Relaxed structures from a DFT study of an extra Cl atom in amorphous TaN

They can include metastable forms, forms that only their symmetry keeps from distorting, and reference structures, such as a clean host or a free molecule. Many lattices were held, and may come from another functional. Learned potentials proposed many of the starting structures, and made any amorphous part.

A cell of the glass with one added Cl atom (1 Cl, 56 N and 56 Ta atoms), relaxed in r2SCAN:
113
Lattice="10.8388 -0.2124 0.128 -0.2173 11.0257 0.0145 0.1401 0.0187 11.3057" pbc="T T T"
N 4.328 10.669 0.229
Ta 9.429 3.437 0.393
N 6.936 7.506 0.401
N 1.586 9.266 0.64
N 7.99 1.889 0.669
Ta 5.815 9.282 0.84
Ta 0.126 10.953 0.813
Ta 0.394 5.715 1.049
N 10.022 7.269 1.04
N 5.454 2.105 1.285
N 5.113 4.972 1.297
Ta 1.185 2.747 1.442
N 2.221 0.781 1.509
Ta 6.855 3.707 1.464
Ta 3.947 3.444 1.662
Ta 3.449 6.477 1.745
Ta 8.225 0.109 1.9
N 2.229 4.798 1.889
Ta 3.164 9.952 1.945
N 10.455 3.726 2.22
Ta 6.29 6.462 2.217
Ta 8.495 8.193 2.193
Ta 0.597 8.316 2.345
N 10.224 0.769 2.412
N 2.648 8.063 2.734
N 0.132 6.335 3.066
Ta 5.759 1.127 3.215
Ta 9.086 4.989 3.155
N 7.051 4.735 3.319
N 4.036 2.495 3.443
Ta 5.8 9.347 3.439
N 7.806 1.549 3.486
N 1.219 2.602 3.541
N 4.576 6.308 3.492
Ta 2.568 1.043 3.636
Ta 9.842 2.316 3.727
Ta 1.188 4.733 3.848
N 6.997 7.625 3.764
N 4.007 10.44 3.814
N 9.835 8.357 3.893
Ta 10.054 10.359 3.88
N 1.254 10.282 3.954
Ta 7.152 3.11 4.744
Ta 2.493 8.706 4.699
N 8.944 6.128 4.989
N 2.023 6.546 5.05
Ta 0.01 7.073 5.054
Ta 3.923 5.836 5.227
Ta 6.989 5.83 5.227
Ta 8.17 8.475 5.17
Ta 7.892 0.402 5.4
N 10.238 0.871 5.355
N 2.651 4.115 5.431
N 5.527 4.337 5.447
N 5.932 1.405 5.48
Ta 4.239 2.755 5.451
Ta 1.05 2.632 5.645
N 2.929 1.139 5.775
Ta 4.46 10.691 5.835
N 4.021 8.562 5.991
N 6.643 9.688 6.099
Ta 1.046 10.86 6.102
Ta 9.51 4.317 6.189
N 1.112 8.695 6.2
N 8.123 2.397 6.418
N 5.399 6.502 6.438
Ta 1.512 5.261 6.826
N 8.967 8.19 6.968
N 7.717 5.032 7.24
N 10.523 6.041 7.202
Ta 5.647 8.275 7.284
Ta 9.724 1.42 7.46
N 4.405 3.058 7.546
N 1.166 1.715 7.614
Ta 5.649 4.8 7.648
N 10.265 10.356 7.625
Ta 6.219 1.851 7.702
Ta 2.732 9.062 7.708
Ta 8.192 9.913 7.79
Ta 3.32 1.13 7.906
Ta 10.712 8.204 7.947
N 9.973 3.469 8.174
Ta 8.199 6.72 8.216
Cl 5.932 10.625 8.685
N 1.867 4.508 8.779
N 4.226 8.02 8.805
Ta 8.088 3.784 9.036
N 7.096 8.333 8.955
Ta 0.8 10.952 9.025
N 7.588 1.841 9.307
Ta 10.73 5.282 9.294
Ta 2.834 6.397 9.326
N 2.897 10.536 9.253
Ta 0.65 2.752 9.38
N 4.666 5.304 9.383
Ta 3.614 3.545 9.464
N 4.759 1.778 9.65
N 9.671 7.291 9.649
Ta 5.649 7.052 9.983
Ta 9.181 0.779 10.419
Ta 8.426 8.923 10.474
N 10.25 10.018 10.53
N 1.256 6.299 10.589
Ta 0.537 8.24 10.613
Ta 3.479 9.015 10.602
Ta 3.224 0.932 10.89
Ta 6.344 1.152 10.965
N 7.686 4.285 10.966
N 3.768 7.003 11.134
Ta 8.636 6.088 11.215
N 7.364 10.571 11.236
N 2.97 2.971 11.312
N 10.905 1.766 11.354

A cell of the glass after its guest was taken out (56 N and 56 Ta atoms), relaxed in r2SCAN:
112
Lattice="10.8388 -0.2124 0.128 -0.2173 11.0257 0.0145 0.1401 0.0187 11.3057" pbc="T T T"
N 2.777 2.881 0.072
Ta 9.305 3.434 0.196
N 7.08 7.579 0.415
N 4.258 10.626 0.367
N 7.91 1.93 0.605
N 1.57 9.22 0.636
Ta 6.564 3.7 0.848
Ta 0.069 10.901 0.825
Ta 5.799 9.257 0.88
Ta 0.351 5.627 0.998
N 9.863 7.013 1.172
N 5.155 5.074 1.276
N 5.335 2.135 1.421
Ta 1.091 2.672 1.483
N 7.992 4.922 1.53
N 2.118 0.741 1.609
N 1.964 4.587 1.68
Ta 3.853 6.792 1.818
Ta 8.226 0.183 1.899
Ta 3.831 3.656 1.888
N 10.212 3.672 2.026
Ta 3.044 9.955 2.068
Ta 6.538 6.428 2.181
Ta 8.574 8.308 2.158
Ta 0.596 8.219 2.345
N 10.24 0.813 2.402
N 2.623 8.047 2.824
N 0.244 6.221 3.168
Ta 5.743 1.188 3.274
Ta 9.065 5.08 3.263
N 3.581 5.278 3.348
Ta 5.824 9.335 3.419
N 7.786 1.55 3.523
N 4.012 2.48 3.552
N 1.109 2.817 3.631
Ta 2.454 1.203 3.734
Ta 9.739 2.412 3.692
Ta 1.633 4.875 3.758
N 7.004 7.656 3.793
N 4.041 10.431 3.828
N 9.871 8.393 3.933
Ta 10.122 10.408 3.892
N 1.361 10.333 3.998
Ta 7.23 3.146 4.813
Ta 2.546 8.709 4.769
N 8.976 6.233 5.016
Ta 0.063 7.125 5.079
N 5.597 4.383 5.231
Ta 8.191 8.534 5.207
N 10.138 0.911 5.31
Ta 7.014 5.91 5.299
N 2.04 6.564 5.251
Ta 7.895 0.414 5.433
Ta 3.906 5.687 5.368
N 5.97 1.449 5.534
Ta 4.285 2.806 5.557
N 2.563 4.035 5.625
Ta 0.804 2.789 5.708
N 3.186 1.035 5.794
Ta 4.58 10.672 5.824
N 4.031 8.633 6.122
Ta 1.15 10.921 6.115
Ta 9.468 4.422 6.152
N 1.127 8.747 6.244
N 6.658 9.722 6.291
N 5.369 6.524 6.469
N 8.151 2.472 6.608
Ta 1.527 5.322 6.97
N 8.928 8.274 7.031
N 10.536 6.137 7.187
N 7.665 5.098 7.276
Ta 9.829 1.346 7.43
Ta 5.651 8.265 7.37
N 1.342 1.654 7.516
N 4.386 3.01 7.639
Ta 5.607 4.774 7.625
N 10.301 10.356 7.626
Ta 6.235 1.85 7.713
Ta 2.74 9.062 7.777
N 10.43 3.494 7.9
Ta 8.176 9.986 7.866
Ta 3.396 1.043 7.953
Ta 10.699 8.262 7.957
Ta 8.103 6.806 8.239
Ta 8.333 3.554 8.677
N 2.016 4.43 8.884
N 4.204 7.999 8.887
N 6.962 8.573 9.03
Ta 0.795 10.976 9.045
N 7.444 1.582 9.27
Ta 0.736 2.718 9.326
Ta 10.76 5.275 9.292
N 4.756 5.271 9.443
Ta 2.875 6.319 9.378
N 2.827 10.471 9.361
Ta 3.771 3.456 9.625
N 9.665 7.326 9.607
N 4.726 1.561 9.662
Ta 5.667 7.107 10.119
Ta 9.117 0.808 10.36
N 7.672 4.218 10.475
Ta 8.412 9.012 10.483
N 10.239 10.062 10.478
N 1.194 6.323 10.57
Ta 3.513 8.953 10.695
Ta 0.365 8.219 10.809
Ta 3.138 0.871 10.979
Ta 6.233 1.12 11.027
Ta 8.553 6.084 11.023
N 3.656 6.939 11.181
N 10.844 1.789 11.278
N 7.324 10.586 11.268

A cell of the glass after its guest was taken out (56 N and 56 Ta atoms), relaxed in r2SCAN:
112
Lattice="10.8388 -0.2124 0.128 -0.2173 11.0257 0.0145 0.1401 0.0187 11.3057" pbc="T T T"
Ta 9.285 3.456 0.195
N 4.262 10.618 0.3
N 6.931 7.506 0.46
N 7.91 1.938 0.586
N 1.58 9.256 0.641
Ta 6.519 3.643 0.788
Ta 0.078 10.952 0.845
Ta 5.795 9.263 0.856
Ta 0.443 5.651 1.056
N 9.852 6.971 1.181
N 5.408 1.999 1.411
N 5.034 4.942 1.411
Ta 1.041 2.751 1.49
N 7.909 4.924 1.536
N 2.178 0.786 1.607
Ta 3.839 3.343 1.63
Ta 3.449 6.422 1.831
Ta 8.208 0.219 1.929
N 10.223 3.754 2.023
N 2.182 4.741 1.989
Ta 3.103 9.957 2.036
Ta 8.527 8.239 2.151
Ta 6.372 6.322 2.3
Ta 0.594 8.267 2.348
N 10.235 0.878 2.421
N 2.647 8.046 2.785
N 0.193 6.314 3.132
Ta 9.05 5.171 3.215
Ta 5.766 1.171 3.303
N 7.786 1.635 3.543
N 3.986 2.487 3.496
Ta 5.85 9.424 3.477
N 1.105 2.76 3.646
N 4.669 6.328 3.575
Ta 2.421 1.199 3.737
Ta 9.771 2.474 3.738
N 7.002 7.695 3.741
N 4.024 10.417 3.848
N 9.864 8.426 3.898
Ta 10.075 10.43 3.88
Ta 1.253 4.828 3.984
N 1.321 10.35 3.981
Ta 2.513 8.725 4.73
Ta 7.216 3.156 4.879
N 8.929 6.295 5.003
N 2.029 6.556 5.147
Ta 0.042 7.159 5.086
Ta 8.198 8.511 5.18
N 10.146 0.905 5.33
N 5.539 4.374 5.34
Ta 3.948 5.841 5.327
Ta 6.98 5.924 5.261
Ta 7.908 0.428 5.43
N 5.943 1.434 5.527
Ta 4.226 2.792 5.507
N 2.629 4.103 5.619
N 3.14 1.034 5.776
Ta 0.778 2.73 5.756
Ta 4.553 10.633 5.886
N 4.006 8.508 6.027
Ta 9.528 4.496 6.109
N 6.635 9.691 6.133
Ta 1.141 10.897 6.121
N 1.125 8.731 6.235
N 8.135 2.397 6.613
N 5.39 6.475 6.562
Ta 1.53 5.327 6.983
N 8.928 8.255 7.02
N 10.537 6.139 7.208
N 7.718 5.07 7.26
Ta 5.629 8.287 7.337
Ta 9.815 1.296 7.47
N 1.337 1.595 7.57
N 4.404 2.988 7.605
Ta 5.682 4.695 7.623
Ta 6.245 1.813 7.681
Ta 2.744 9.011 7.737
N 10.291 10.323 7.651
N 10.497 3.491 7.809
Ta 8.161 9.944 7.831
Ta 3.401 1.01 7.942
Ta 10.707 8.231 7.982
Ta 8.131 6.784 8.239
Ta 8.353 3.533 8.665
N 2.035 4.422 8.883
N 4.195 7.97 8.866
N 6.957 8.575 8.991
Ta 0.791 10.93 9.075
N 7.486 1.569 9.237
Ta 0.743 2.73 9.329
Ta 10.794 5.273 9.311
N 2.826 10.435 9.335
N 4.787 5.272 9.402
Ta 2.887 6.3 9.386
N 4.72 1.513 9.606
Ta 3.854 3.427 9.595
N 9.66 7.313 9.623
Ta 5.679 7.099 10.022
Ta 9.127 0.796 10.381
N 7.671 4.226 10.443
Ta 8.376 8.981 10.497
N 10.219 10.055 10.526
N 1.208 6.338 10.585
Ta 3.484 8.947 10.688
Ta 0.329 8.231 10.837
Ta 3.117 0.867 10.95
Ta 6.22 1.103 10.959
Ta 8.536 6.098 11.054
N 3.753 6.927 11.214
N 10.836 1.808 11.288
N 2.813 2.912 11.306
N 7.317 10.58 11.273

A cell of the glass after its guest was taken out (56 N and 56 Ta atoms), relaxed in r2SCAN:
112
Lattice="10.8388 -0.2124 0.128 -0.2173 11.0257 0.0145 0.1401 0.0187 11.3057" pbc="T T T"
N 2.94 2.925 0.054
Ta 9.423 3.438 0.314
N 4.286 10.678 0.301
N 7.054 7.603 0.409
N 7.981 1.906 0.673
N 1.564 9.251 0.652
Ta 0.123 10.957 0.798
Ta 5.79 9.289 0.855
Ta 0.35 5.717 0.983
N 10.011 7.329 1.024
N 5.237 5.075 1.19
N 5.437 2.187 1.38
Ta 1.23 2.777 1.4
Ta 6.874 3.735 1.441
N 2.174 0.79 1.543
N 2.111 4.791 1.571
Ta 3.699 6.63 1.728
Ta 3.959 3.648 1.818
Ta 8.23 0.111 1.888
Ta 3.12 9.969 2.011
N 10.411 3.701 2.116
Ta 6.407 6.508 2.136
Ta 8.547 8.255 2.205
N 10.228 0.743 2.405
Ta 0.621 8.272 2.359
N 2.686 8.037 2.771
Ta 9.106 5 3.129
N 0.242 6.26 3.083
Ta 5.747 1.137 3.248
N 7.051 4.794 3.294
N 3.67 5.199 3.356
Ta 5.811 9.318 3.423
N 7.793 1.532 3.489
N 4.03 2.407 3.495
N 1.21 2.781 3.513
Ta 9.782 2.353 3.616
Ta 1.684 4.879 3.648
Ta 2.482 1.131 3.673
N 7.001 7.622 3.792
N 4.019 10.35 3.846
N 9.881 8.342 3.938
N 1.322 10.288 3.934
Ta 10.086 10.356 3.89
Ta 2.541 8.692 4.731
Ta 7.168 3.115 4.762
N 8.986 6.096 4.975
N 2.036 6.544 5.141
Ta 0.049 7.055 5.052
Ta 6.996 5.822 5.222
Ta 8.188 8.482 5.199
N 10.164 0.897 5.306
Ta 3.919 5.741 5.339
Ta 7.868 0.404 5.422
N 5.535 4.331 5.413
N 5.955 1.413 5.52
Ta 4.251 2.727 5.498
N 2.616 4.033 5.545
Ta 0.836 2.783 5.573
N 3.118 1.021 5.772
Ta 4.568 10.633 5.833
N 4.016 8.543 6.074
Ta 1.104 10.909 6.078
Ta 9.461 4.317 6.211
N 1.123 8.725 6.203
N 6.655 9.703 6.231
N 5.441 6.522 6.432
N 8.121 2.42 6.456
Ta 1.577 5.309 6.882
N 8.906 8.21 7.028
N 10.576 6.074 7.163
N 7.69 5.072 7.318
Ta 9.75 1.409 7.392
N 1.228 1.731 7.443
Ta 5.646 8.275 7.356
N 4.369 3.025 7.591
Ta 5.615 4.777 7.628
N 10.273 10.364 7.599
Ta 6.207 1.846 7.741
Ta 2.746 9.06 7.741
Ta 8.187 9.953 7.829
Ta 3.354 1.065 7.913
Ta 10.699 8.225 7.904
N 10.007 3.452 8.146
Ta 8.068 6.792 8.282
N 1.916 4.463 8.798
N 4.225 8.024 8.863
Ta 8.147 3.741 8.999
N 6.971 8.584 9.032
Ta 0.784 11.002 8.983
N 7.523 1.721 9.293
Ta 0.649 2.739 9.323
Ta 10.718 5.3 9.274
Ta 2.847 6.373 9.298
N 2.849 10.506 9.309
N 4.685 5.285 9.395
Ta 3.65 3.511 9.505
N 4.805 1.628 9.609
N 9.635 7.337 9.627
Ta 5.641 7.085 10.107
Ta 9.158 0.811 10.405
N 1.215 6.333 10.523
Ta 8.426 9.005 10.485
N 10.266 10.055 10.492
Ta 0.515 8.26 10.593
Ta 3.497 8.992 10.648
Ta 3.198 0.921 10.918
N 7.698 4.281 10.912
Ta 6.306 1.19 11.033
N 3.635 6.951 11.097
Ta 8.61 6.103 11.162
N 7.305 10.604 11.218
N 10.91 1.774 11.318

A cell of the glass with one added Cl atom (1 Cl, 56 N and 56 Ta atoms), relaxed in r2SCAN:
113
Lattice="11.1741 0.145 -0.0161 0.1468 11.2452 0.08 -0.0188 0.0754 10.7747" pbc="T T T"
N 7.52 1.491 0.116
N 2.271 2.02 0.101
N 9.957 3.967 0.064
Ta 3.769 3.658 0.223
Ta 10.296 6.13 0.33
Ta 10.332 9.189 0.266
Ta 1.803 7.977 0.439
Ta 7.667 8.005 0.383
Ta 6.821 4.914 0.576
N 2.988 10.153 0.794
Ta 5.116 9.53 1.001
Ta 3.624 0.828 1.109
Ta 7.962 10.81 1.095
N 9.481 7.645 1.381
N 10.461 1.84 1.604
Ta 6.345 2.154 1.588
N 3.781 5.296 1.574
Ta 1.633 5.112 1.696
N 3.82 7.963 1.664
N 7.853 3.688 1.824
N 5.463 0.128 1.893
Ta 1.349 2.259 2.047
N 0.542 8.88 2.016
N 6.694 6.338 2.07
Ta 9.888 3.815 2.246
N 7.282 9.144 2.195
N 10.787 5.619 2.494
N 7.892 0.915 2.677
Ta 2.684 9.377 2.784
Ta 4.143 3.651 2.868
Ta 9.517 9.114 2.936
N 3.089 1.831 3.071
Cl 1.046 0.052 3.176
Ta 9.778 0.684 3.202
Ta 0.546 7.201 3.185
Ta 3.825 6.533 3.261
Ta 6.983 4.689 3.454
Ta 6.89 7.652 3.549
N 5.907 2.574 3.674
N 0.413 2.958 3.664
N 2.501 4.844 3.736
Ta 4.409 0.392 3.768
N 5.077 5.027 4.132
N 2.303 7.627 4.144
N 8.778 4.087 4.3
Ta 9.375 6.125 4.438
N 5.065 7.812 4.415
N 10.191 10.229 4.531
Ta 7.293 1.29 4.565
N 8.584 8.193 4.613
N 3.448 10.173 4.698
Ta 2.348 2.996 4.983
N 9.341 1.473 5.148
N 6.238 11.074 5.057
Ta 10.395 3.317 5.192
N 7.204 6.219 5.169
N 11.239 6.764 5.202
Ta 5.233 3.382 5.52
N 4.065 1.614 5.555
Ta 2.169 5.949 5.581
Ta 2.047 8.962 5.748
N 1.266 1.364 5.778
Ta 10.293 8.557 5.807
Ta 5.008 6.189 5.925
Ta 5.141 9.434 5.913
Ta 11.062 11.416 5.965
N 7.076 2.603 6.201
N 0.915 4.014 6.174
N 3.569 4.463 6.187
Ta 7.693 4.695 6.407
Ta 7.518 8.049 6.492
Ta 2.932 0.198 6.595
Ta 10.803 5.63 6.925
Ta 5.76 0.821 7.023
N 0.471 9.505 7.074
N 9.556 3.87 7.218
N 6.787 9.955 7.248
Ta 8.723 1.918 7.279
N 3.361 9.459 7.262
N 5.493 7.748 7.359
N 9.605 11.215 7.477
Ta 0.993 2.335 7.599
N 1.498 6.475 7.557
N 5.002 2.685 7.896
Ta 3.336 7.481 7.914
Ta 4.063 4.479 8.232
N 1.804 0.468 8.436
N 7.258 1.05 8.421
Ta 0.358 8.015 8.54
N 4.565 11.262 8.467
Ta 8.959 7.43 8.596
N 2.112 3.701 8.696
Ta 6.318 6.314 8.701
Ta 8.271 10.237 8.703
Ta 11.173 11.195 8.828
Ta 5.576 9.274 8.918
Ta 3.414 1.723 9.049
N 10.647 6.055 9.015
N 10.796 2.009 9.118
Ta 8.893 4.47 9.104
Ta 6.55 2.728 9.472
Ta 1.643 5.686 9.529
Ta 3.008 10.148 9.524
N 5.334 4.818 9.933
N 0.948 9.532 9.931
N 8.081 6.163 10.175
Ta 0.735 3.359 10.328
N 5.727 7.744 10.346
N 9.56 11.07 10.318
N 6.838 10.04 10.354
Ta 9.433 1.908 10.626
N 4.884 1.988 10.598
Ta 4.111 6.627 10.764

A cell of the glass after its guest was taken out (56 N and 56 Ta atoms), relaxed in r2SCAN:
112
Lattice="11.1741 0.145 -0.0161 0.1468 11.2452 0.08 -0.0188 0.0754 10.7747" pbc="T T T"
N 7.504 1.494 0.133
N 2.279 1.953 0.112
N 9.962 3.964 0.058
Ta 3.756 3.645 0.231
Ta 10.355 6.169 0.349
Ta 10.371 9.216 0.298
Ta 1.722 7.819 0.431
Ta 7.707 7.992 0.461
Ta 6.766 4.941 0.583
N 3.252 10.347 0.565
Ta 5.099 9.549 0.95
Ta 7.971 10.825 1.138
Ta 3.641 0.923 1.269
N 10.49 1.797 1.495
N 9.605 7.682 1.496
Ta 6.331 2.164 1.604
N 3.798 5.305 1.57
N 3.715 8.049 1.648
Ta 1.623 5.035 1.699
N 7.836 3.727 1.821
N 5.528 0.107 1.885
N 0.682 9.022 1.975
Ta 1.334 2.207 2.084
N 6.787 6.372 2.11
Ta 9.866 3.732 2.226
N 7.335 9.159 2.242
N 10.771 5.528 2.483
Ta 2.64 9.514 2.647
N 7.988 0.964 2.7
Ta 4.128 3.66 2.878
Ta 9.592 9.167 3.025
Ta 0.439 7.195 3.097
Ta 9.898 0.794 3.21
N 3.01 1.855 3.194
Ta 3.745 6.577 3.23
Ta 6.937 4.696 3.455
Ta 6.909 7.71 3.591
N 0.202 2.634 3.677
N 5.905 2.58 3.688
N 2.458 4.802 3.73
Ta 4.39 0.423 3.794
N 2.207 7.697 4.048
N 5.043 5.056 4.111
N 8.715 4.101 4.317
N 5.036 7.839 4.354
N 10.682 10.247 4.432
Ta 9.356 6.124 4.465
Ta 7.297 1.286 4.564
N 3.387 10.212 4.616
N 8.607 8.337 4.679
Ta 2.377 2.964 5.004
N 6.237 11.087 5.068
N 9.303 1.407 5.165
Ta 10.302 3.315 5.249
N 7.209 6.267 5.163
N 11.223 6.772 5.162
Ta 5.231 3.398 5.539
Ta 2.104 5.982 5.519
N 4.09 1.619 5.604
Ta 1.997 9.01 5.688
N 1.334 1.3 5.764
Ta 10.913 0.205 5.924
Ta 4.992 6.211 5.875
Ta 10.314 8.53 5.89
Ta 5.13 9.426 5.887
N 0.874 3.968 6.129
N 7.064 2.576 6.203
N 3.556 4.494 6.185
Ta 7.685 4.718 6.388
Ta 7.525 8.096 6.527
Ta 2.939 0.184 6.611
Ta 10.801 5.639 6.923
Ta 5.731 0.803 7.044
N 3.363 9.431 7.138
N 0.492 9.535 7.075
N 9.511 3.909 7.239
Ta 8.728 1.929 7.305
N 5.496 7.747 7.32
N 6.78 9.965 7.253
N 1.527 6.392 7.545
N 9.605 11.22 7.5
Ta 0.996 2.308 7.566
N 4.979 2.668 7.916
Ta 3.321 7.475 7.852
Ta 4.03 4.468 8.235
N 7.241 1.059 8.44
N 1.819 0.418 8.459
Ta 0.392 7.987 8.528
N 4.558 11.189 8.546
Ta 8.944 7.457 8.644
N 2.123 3.644 8.717
Ta 6.297 6.327 8.704
Ta 8.281 10.259 8.732
Ta 11.194 11.168 8.843
Ta 5.639 9.213 8.937
N 10.629 6.075 9.013
Ta 3.401 1.7 9.051
N 10.77 2.006 9.063
Ta 8.873 4.499 9.125
Ta 2.944 9.935 9.367
Ta 6.519 2.728 9.494
Ta 1.607 5.622 9.513
N 5.305 4.82 9.92
N 0.967 9.499 9.967
N 8.077 6.169 10.212
Ta 0.737 3.271 10.324
N 9.572 11.073 10.34
N 5.759 7.725 10.423
N 6.858 10.045 10.394
Ta 9.395 1.907 10.563
N 4.863 1.96 10.593
Ta 4.069 6.638 10.745

A cell of the glass with one added Cl atom (1 Cl, 56 N and 56 Ta atoms), relaxed in r2SCAN:
113
Lattice="10.9836 0.1176 -0.1858 0.1194 11.182 0.0872 -0.1883 0.0863 11.0105" pbc="T T T"
Ta 9.316 3.486 -0.042
N 2.959 3.592 0.017
N 4.666 1.577 0.109
Ta 7.066 5.569 0.222
N 1.536 9.795 0.194
N 8.558 9.89 0.287
Ta 4.442 10.614 0.267
N 10.101 1.509 0.639
N 2.24 5.893 0.617
Ta 1.178 0.621 0.705
Ta 4.261 5.217 0.745
N 9.705 6.159 0.773
Cl 7.209 1.088 1.006
Ta 8.658 7.961 1.103
Ta 1.229 4.088 1.223
Ta 5.559 7.926 1.168
N 8.027 4.056 1.38
N 10.655 8.78 1.397
Ta 3.422 2.193 1.536
Ta 6.125 3.142 1.478
Ta 0.638 6.883 1.555
Ta 9.899 10.654 1.688
N 2.938 0.075 1.777
N 5.697 9.913 1.751
N 7.259 6.708 2.061
N 1.371 2.283 2.246
N 4.398 6.721 2.294
Ta 1.648 9.402 2.254
N 4.31 3.933 2.436
Ta 9.32 5.148 2.58
Ta 10.389 2.127 2.693
N 0.481 5.163 2.786
Ta 7.318 10.507 2.807
N 8.649 9.066 2.926
N 8.834 0.697 3.049
Ta 5.894 5.431 3.151
Ta 4.485 10.655 3.312
N 1.469 7.706 3.435
N 6.572 3.49 3.586
Ta 2.042 0.955 3.776
N 5.919 0.64 3.882
N 9.245 3.413 3.865
Ta 4.713 2.542 4.019
Ta 3.672 7.492 3.995
N 2.511 9.988 4.041
Ta 7.611 1.878 4.271
Ta 1.001 6.017 4.546
Ta 8.311 7.796 4.451
N 9.437 6.073 4.568
N 0.115 1.184 4.67
N 4.975 9.003 4.662
N 2.768 2.631 4.761
Ta 9.663 10.77 4.768
Ta 7.87 4.635 5.05
N 2.949 5.742 4.979
N 6.659 6.422 4.952
N 9.805 8.757 5.332
Ta 0.963 8.867 5.279
N 0.368 4.338 5.531
Ta 6.617 10.491 5.585
Ta 10.183 2.774 5.742
Ta 4.833 5.45 5.844
Ta 3.459 9.983 5.861
N 7.943 2.731 6.101
Ta 2.216 3.955 6.124
N 0.833 7.052 6.347
Ta 5.912 7.929 6.305
Ta 0.736 0.171 6.465
N 4.924 0.253 6.473
Ta 3.238 1.514 6.463
Ta 10.153 5.633 6.619
Ta 5.986 2.024 6.836
Ta 2.941 7.066 6.873
Ta 8.475 0.632 6.992
N 1.224 2.305 7.014
N 8.174 5.304 7.025
Ta 8.994 9.017 7.223
N 4.207 8.61 7.363
N 3.374 4.975 7.451
N 0.438 9.591 7.545
N 2.715 11.047 7.627
N 9.755 1.989 7.75
N 5.709 6.31 7.786
N 9.687 7.187 8.043
Ta 8.242 3.521 8.06
N 4.449 2.321 8.297
N 0.591 5.289 8.392
Ta 0.697 7.762 8.379
Ta 4.734 10.398 8.379
Ta 7.622 6.712 8.487
Ta 0.209 3.215 8.63
Ta 5.048 4.529 8.72
N 8.96 10.525 8.743
N 2.695 7.089 8.946
Ta 1.646 10.44 9.237
Ta 4.783 7.653 9.337
Ta 2.439 5.001 9.464
Ta 7.282 9.508 9.621
Ta 9.819 1.042 9.66
N 0.886 1.322 9.679
Ta 2.907 2.106 9.661
N 8.241 5.045 9.687
Ta 6.069 1.927 9.773
N 8.034 2.307 9.804
Ta 10.14 5.989 9.765
N 3.522 9.488 9.794
N 5.939 11.026 9.842
Ta 10.333 9.447 10.283
N 0.34 7.478 10.446
N 6.809 7.663 10.517
N 5.673 4.011 10.605
N 0.025 4.051 10.572
Ta 2.378 8.075 10.793

A cell of the glass after its guest was taken out (56 N and 56 Ta atoms), relaxed in r2SCAN:
112
Lattice="10.9836 0.1176 -0.1858 0.1194 11.182 0.0872 -0.1883 0.0863 11.0105" pbc="T T T"
Ta 9.254 3.399 -0.007
N 2.954 3.578 0.017
Ta 7.069 5.605 0.236
N 1.501 9.769 0.194
N 4.832 1.612 0.276
Ta 4.39 10.789 0.271
N 8.422 10.04 0.436
N 10.146 1.51 0.63
N 2.192 5.876 0.583
Ta 1.209 0.613 0.708
Ta 4.235 5.145 0.792
N 9.565 6.248 0.777
Ta 1.199 4.076 1.204
Ta 5.364 7.862 1.285
Ta 8.657 8.069 1.316
N 8.033 4.082 1.423
Ta 6.214 3.033 1.496
N 10.624 8.829 1.466
N 5.735 9.886 1.528
Ta 3.411 2.215 1.564
Ta 0.538 6.872 1.556
Ta 9.953 10.732 1.713
N 2.917 0.051 1.84
N 7.075 6.907 2.069
Ta 1.646 9.352 2.243
N 1.41 2.276 2.267
Ta 7.283 10.88 2.331
N 4.383 3.86 2.44
N 4.292 6.579 2.37
Ta 9.348 5.191 2.604
Ta 10.435 2.175 2.693
N 0.496 5.15 2.779
N 8.847 0.843 2.913
N 8.437 9.364 3.073
Ta 5.914 5.41 3.178
Ta 4.575 10.447 3.203
N 5.926 0.785 3.444
N 1.415 7.688 3.442
N 6.597 3.511 3.599
Ta 2.07 0.865 3.765
N 9.284 3.423 3.898
Ta 3.592 7.664 3.943
Ta 4.765 2.471 4.073
N 2.629 9.782 4.058
Ta 7.651 1.888 4.213
Ta 8.338 7.664 4.305
Ta 1.029 5.994 4.561
N 9.513 6.042 4.617
N 0.134 1.162 4.653
N 2.768 2.543 4.726
N 5.124 9.024 4.707
Ta 9.647 10.737 4.652
N 6.689 6.438 4.942
N 3.001 5.776 4.951
Ta 7.911 4.622 5.062
N 9.769 8.726 5.282
Ta 0.951 8.866 5.315
Ta 6.497 10.634 5.399
N 0.422 4.325 5.563
Ta 10.223 2.762 5.749
Ta 4.86 5.439 5.862
Ta 3.54 10.007 5.885
N 7.952 2.711 6.109
Ta 2.3 3.935 6.06
Ta 5.982 7.952 6.308
Ta 0.761 0.177 6.447
Ta 3.283 1.477 6.444
N 0.847 7.027 6.363
N 5.014 0.192 6.612
Ta 10.176 5.604 6.653
Ta 5.984 2.102 6.846
Ta 2.972 7.091 6.842
Ta 8.469 0.623 6.912
N 1.267 2.301 7.012
N 8.193 5.274 7.05
Ta 8.795 8.982 7.089
N 3.387 4.967 7.447
N 4.272 8.639 7.388
N 0.552 9.564 7.529
N 2.728 11.052 7.644
N 9.778 1.935 7.734
N 5.703 6.304 7.764
N 9.647 7.214 8.035
Ta 8.266 3.493 8.082
N 4.483 2.344 8.341
Ta 0.662 7.752 8.374
N 0.566 5.277 8.461
Ta 7.593 6.707 8.503
Ta 4.69 10.435 8.505
Ta 0.226 3.184 8.64
Ta 5.072 4.545 8.745
N 8.904 10.446 8.699
N 2.665 7.104 8.915
Ta 1.633 10.404 9.238
Ta 4.761 7.616 9.32
Ta 2.461 5.025 9.457
Ta 9.835 0.985 9.649
N 0.918 1.309 9.687
Ta 2.928 2.096 9.681
N 8.206 4.972 9.703
Ta 7.302 9.505 9.712
Ta 6.11 1.918 9.803
N 8.05 2.168 9.836
Ta 10.081 5.955 9.784
N 3.533 9.453 9.894
N 6.004 11.051 9.886
Ta 10.271 9.451 10.313
N 0.263 7.478 10.455
N 6.71 7.682 10.481
N -0.068 4.007 10.593
N 5.707 4.017 10.663
Ta 2.311 8.04 10.791
